Relaxed structures from a DFT study of these cases:
- the reaction O-H* + MoCl5 → O-MoCl4* + HCl at a full inhibitor layer of butylphosphonic acid (bound by BuPO3H2 + OH* → PC4H10O3* + H2O; 0.7 per nm²) on methylated amorphous SiO2 (a model of SiOCH), with 2.8 Si-CH3 and 1.4 OH per nm²
- the reaction [C4H9O3P]H* + MoCl5 → [C4H9O3P]MoCl4* + HCl at a full inhibitor layer of butylphosphonic acid (bound by BuPO3H2 + OH* → PC4H10O3* + H2O; 0.7 per nm²) on methylated amorphous SiO2 (a model of SiOCH), with 2.8 Si-CH3 and 1.4 OH per nm²
- MoCl5 adsorbed on a full inhibitor layer of butylphosphonic acid (bound by BuPO3H2 + OH* → PC4H10O3* + H2O; 0.7 per nm²) on methylated amorphous SiO2 (a model of SiOCH), with 2.8 Si-CH3 and 1.4 OH per nm²

They can include metastable forms and reference structures, such as a clean host or a free molecule. Learned potentials proposed many of the starting structures, and made any amorphous part.

A slab (C8Cl4H28MoO58PSi29, net moment 1 μB), relaxed in r2SCAN+rVV10 with the first 34 atoms held:
129
Lattice="12.0481 0 0 -0.1842 12.0409 0 0 0 27.5" pbc="T T F"
H 6.495 8.504 6
H 1.397 2.37 6.221
H 5.891 4.253 6.189
H 11.44 11.547 6.235
O 0.269 11.591 6.618
O 0.771 2.226 6.933
O 8.161 3.645 7.092
H 10.633 4.226 7.212
Si 6.606 3.958 7.436
Si 6.571 8.685 7.449
Si 0.771 0.764 7.654
O 7.192 10.182 7.743
H 2.94 4.14 7.884
Si 9.444 3.98 8.027
O 5.941 2.668 8.148
O 7.549 7.546 8.092
O 5.076 8.57 8.086
O 2.237 0.405 8.21
O 6.488 5.182 8.481
O 9.145 0.083 8.704
O 11.695 0.874 8.784
O 9.067 5.368 8.81
O 3.884 10.753 8.875
O 9.703 2.679 8.951
Si 7.654 6.183 8.968
Si 7.948 10.878 9
Si 3.326 0.06 9.347
Si 10.2 1.178 9.301
Si 4.285 9.267 9.312
O 8.806 9.659 9.647
O 2.968 8.441 9.835
O 6.863 11.426 10.101
O 5.329 9.28 10.562
O 2.308 11.819 10.685
Si 3.014 4.298 9.332
O 3.005 5.893 9.474
O 4.473 1.165 9.664
Si 5.368 2.516 9.67
O 4.383 3.747 9.989
O 1.802 3.594 10.152
O 7.305 6.468 10.516
Si 2.851 7.025 10.585
O 6.54 2.639 10.808
O 10.329 1.087 10.904
Si 9.206 9.479 11.21
O 1.415 6.795 11.307
O 10.692 10.014 11.463
O 11.731 3.265 11.55
O 4.14 7.034 11.584
Si 1.303 3.315 11.669
O 9.017 7.968 11.723
Si 7.095 11.466 11.714
Si 10.476 2.33 11.93
O 9.048 3.15 11.884
Si 4.969 8.406 11.92
Si 7.576 2.417 12.04
Si 7.67 7.094 11.954
Si 2.01 0.292 12.134
O 7.926 0.852 12.052
O 8.193 10.363 12.094
O 1.963 1.925 12.217
O 0.324 11.815 12.337
O 6.41 7.975 12.52
O 1.701 4.57 12.647
O 5.87 11.252 12.745
Si 1.173 6.116 12.767
Si 11.446 10.582 12.771
O 3.97 9.252 12.864
O 7.989 5.961 13.034
O 0.278 9.328 13.274
O 2.748 11.627 13.263
O 10.791 1.791 13.411
O 11.716 6.113 13.377
O 7.071 2.769 13.539
H 9.214 3.892 13.709
O 1.944 7.162 13.762
O 10.404 11.208 13.868
Si 3.357 10.286 13.957
Si 1.143 8.474 14.348
Si 5.965 11.251 14.413
Si 10.289 0.665 14.451
O 9.205 4.281 14.594
Si 8.509 5.762 14.567
H 8.267 10.35 14.685
O 8.754 0.984 14.763
O 6.205 0.74 14.908
Si 7.373 1.861 14.905
Si 11.301 6.48 14.946
O 9.712 6.812 14.934
H 7.019 9.12 14.856
O 2.259 9.51 14.875
O 4.533 10.709 14.952
C 7.275 10.156 15.083
O 0.063 7.86 15.39
H 6.27 5.391 15.482
C 7.125 6.015 15.745
H 6.804 7.058 15.707
O 11.201 0.848 15.791
H 11.384 4.194 15.846
H 3.68 1.692 16.071
H 0.858 5.07 16.116
C 11.816 5.157 16.115
H 7.304 10.282 16.169
H 1.186 2.356 16.506
C 7.298 2.731 16.511
H 6.351 3.257 16.641
H 8.122 3.421 16.663
H 7.415 5.796 16.774
H 1.996 0.058 16.963
H 4.44 0.527 17.141
C 3.717 1.342 17.106
H 11.509 5.415 17.132
P 11.013 0.471 17.325
H 7.365 1.95 17.272
Cl 9.679 8.955 17.315
O 11.623 11.135 17.43
C 1.327 2.028 17.541
C 2.343 0.892 17.581
H 4.096 2.159 17.725
O 9.614 0.374 17.759
H 1.736 2.888 18.082
Cl 1.626 9.157 18.064
C 12.015 1.7 18.16
H 11.378 2.59 18.188
Mo 11.503 9.498 18.469
H 2.41 0.503 18.605
H 0.073 1.363 19.196
Cl 11.377 7.481 19.599
Cl 11.211 10.651 20.35
